Relaxed structures from a DFT study of the gas-phase protolysis Al(CH3)2Cl + CH3OH → Al(CH3O)(CH3)Cl + CH4

They can include metastable forms and fragments. Learned potentials proposed many of the starting structures.

A free molecule (1 Al, 2 C, 1 Cl, 6 H and 1 O atoms, singlet), relaxed in ωB97X-D3(BJ):
11
pbc="F F F"
Al -0.418 0.394 0.352
C -2.205 0.599 -0.34
H -2.43 1.661 -0.533
H -2.95 0.244 0.392
H -2.347 0.039 -1.277
C 2.079 -0.866 -0.128
H 2.428 -0.378 0.799
H 2.198 -1.957 -0.011
H 2.729 -0.539 -0.957
O 0.735 -0.557 -0.419
Cl 0.18 1.36 2.123
